Relaxed surfaces of Mo3Ru (Pm-3n)

Miller indices refer to the conventional cell with roughly a = 5.0 Å. A slab's termination, or an adsorbate's site, needn't be the most stable one. Unless it was free, the lattice is the bulk crystal's, which may come from another functional.

A (210) slab (96 Mo and 32 Ru atoms), relaxed in RPBE with the first 66 atoms held:
128
Lattice="10.0033 0 0 0 22.3681 0 0 0 23.5272" pbc="T T F"
Ru 0 22.259 6.289
Ru 5.002 22.259 6.289
Mo 0 4.608 6.84
Mo 5.002 4.608 6.84
Mo 0 15.75 6.834
Mo 5.002 15.75 6.834
Mo 2.501 0.623 7.022
Mo 7.502 0.623 7.022
Ru 2.501 3.288 7.118
Ru 7.502 3.288 7.118
Mo 2.501 6.129 7.23
Mo 7.502 6.129 7.23
Ru 2.501 14.599 7.184
Ru 7.502 14.599 7.184
Mo 2.501 17.295 7.232
Mo 7.502 17.295 7.232
Mo 2.501 11.895 7.258
Mo 7.502 11.895 7.258
Mo 1.27 20.107 7.35
Mo 3.731 20.107 7.35
Mo 6.272 20.107 7.35
Mo 8.733 20.107 7.35
Mo 1.242 9.022 7.402
Mo 3.76 9.022 7.402
Mo 6.244 9.022 7.402
Mo 8.761 9.022 7.402
Mo 0 2.314 7.63
Mo 5.002 2.314 7.63
Mo 0 13.487 7.802
Mo 5.002 13.487 7.802
Ru 0 6.838 8.098
Ru 5.002 6.838 8.098
Ru 0 17.95 8.102
Ru 5.002 17.95 8.102
Mo 0 0.026 8.811
Mo 5.002 0.026 8.811
Mo 0 11.229 8.824
Mo 5.002 11.229 8.824
Mo 2.501 1.629 9.257
Mo 7.502 1.629 9.257
Ru 2.501 21.279 9.339
Ru 7.502 21.279 9.339
Mo 1.25 4.476 9.36
Mo 3.752 4.476 9.36
Mo 6.252 4.476 9.36
Mo 8.753 4.476 9.36
Mo 2.501 7.237 9.367
Mo 7.502 7.237 9.367
Ru 2.501 10.086 9.445
Ru 7.502 10.086 9.445
Mo 2.501 12.843 9.429
Mo 7.502 12.843 9.429
Mo 1.244 15.617 9.416
Mo 3.758 15.617 9.416
Mo 6.245 15.617 9.416
Mo 8.76 15.617 9.416
Mo 2.501 18.386 9.411
Mo 7.502 18.386 9.411
Mo 0 9.021 10.092
Mo 5.002 9.021 10.092
Mo 0 20.199 10.089
Mo 5.002 20.199 10.089
Ru 0 2.25 10.407
Ru 5.002 2.25 10.407
Ru 0 13.407 10.62
Ru 5.002 13.407 10.62
Mo 5.003 6.633 10.936
Mo 10.002 6.633 10.936
Mo 0.003 17.818 10.941
Mo 4.999 17.818 10.941
Mo 1.241 0.033 11.617
Mo 3.76 0.033 11.617
Mo 6.246 0.045 11.606
Mo 8.758 0.045 11.606
Mo 2.501 2.808 11.593
Mo 7.502 2.824 11.596
Ru 2.501 5.563 11.571
Ru 7.502 5.567 11.576
Mo 7.502 8.419 11.644
Mo 1.25 11.188 11.641
Mo 3.751 11.188 11.641
Mo 2.501 19.638 11.613
Mo 7.502 19.647 11.62
Mo 2.501 8.398 11.681
Mo 6.248 11.179 11.688
Mo 8.757 11.179 11.688
Ru 2.501 16.74 11.677
Ru 7.502 16.762 11.683
Mo 2.501 14.04 11.76
Mo 7.502 14.013 11.769
Mo 0.011 4.428 12.206
Mo 4.991 4.428 12.206
Mo 5.03 15.62 12.212
Mo 9.975 15.62 12.212
Ru 0.023 8.836 12.932
Ru 4.979 8.836 12.932
Ru 5.013 20.072 12.925
Ru 9.992 20.072 12.925
Mo 5.033 2.169 13.227
Mo 9.972 2.169 13.227
Mo 0.12 13.332 13.419
Mo 4.882 13.332 13.419
Mo 6.239 6.624 13.617
Mo 8.766 6.624 13.617
Mo 1.245 6.66 13.621
Mo 3.757 6.66 13.621
Mo 1.264 17.901 13.666
Mo 3.738 17.901 13.666
Mo 6.281 17.945 13.674
Mo 8.724 17.945 13.674
Ru 2.501 1.106 13.829
Ru 7.502 1.054 13.842
Mo 2.501 3.776 13.76
Mo 7.502 3.797 13.764
Mo 2.501 9.69 13.751
Mo 2.501 20.673 13.813
Mo 7.502 20.81 13.769
Mo 7.502 9.409 13.851
Ru 2.501 12.272 13.89
Ru 7.502 12.397 13.89
Mo 7.502 15.022 13.996
Mo 2.501 15.114 13.984
Mo 5.275 11.034 14.204
Mo 9.73 11.034 14.204
Mo 0.142 22.267 14.187
Mo 4.86 22.267 14.187
Ru -0.001 15.747 14.731
Ru 5.003 15.747 14.731
